Relaxed surfaces of TiVCu2 (P4/nmm)

Miller indices refer to the conventional cell with roughly a = 3.0 Å, c = 11.8 Å. A slab's termination, or an adsorbate's site, needn't be the most stable one. Unless it was free, the lattice is the bulk crystal's, which may come from another functional.

A (001) slab (4 Cu, 2 Ti and 2 V atoms), relaxed in r2SCAN:
8
Lattice="3.0557 0 0 0 3.0557 0 0 0 24.7861" pbc="T T F"
Cu 2.292 2.292 7.478
Cu 0.764 0.764 8.631
Ti 2.292 2.292 10.131
V 0.764 0.764 11.719
V 2.292 2.292 13.067
Ti 0.764 0.764 14.655
Cu 2.292 2.292 16.155
Cu 0.764 0.764 17.308

A (103) slab (20 Cu, 10 Ti and 10 V atoms), relaxed in r2SCAN:
40
Lattice="3.0557 0 0 0 14.5883 0 0 0 26.2425" pbc="T T F"
Ti 0.764 0.248 7.627
V 2.292 2.367 7.58
Cu 2.292 12.573 7.858
Cu 0.764 10.662 8.256
Cu 2.292 8.749 8.68
Cu 0.764 6.857 9.028
Ti 2.292 4.746 9.112
V 0.764 2.573 9.385
V 2.292 0.525 9.702
Ti 0.764 12.914 9.875
Cu 2.292 10.756 10.2
Cu 0.764 8.816 10.608
Cu 2.292 6.865 10.986
Cu 0.764 4.932 11.24
Ti 2.292 2.831 11.573
V 0.764 0.606 11.737
V 2.292 13.19 12.06
Ti 0.764 11.02 12.335
Cu 2.292 8.882 12.56
Cu 0.764 6.913 12.97
Cu 2.292 4.983 13.272
Cu 0.764 3.014 13.683
Ti 2.292 0.875 13.907
V 0.764 13.293 14.183
V 2.292 11.289 14.506
Ti 0.764 9.064 14.669
Cu 2.292 6.964 15.002
Cu 0.764 5.03 15.256
Cu 2.292 3.079 15.634
Cu 0.764 1.139 16.042
Ti 2.292 13.57 16.367
V 0.764 11.37 16.54
V 2.292 9.322 16.858
Ti 0.764 7.149 17.131
Cu 2.292 5.039 17.214
Cu 0.764 3.146 17.562
Cu 2.292 1.233 17.987
Cu 0.764 13.91 18.384
Ti 2.292 11.647 18.616
V 0.764 9.529 18.662
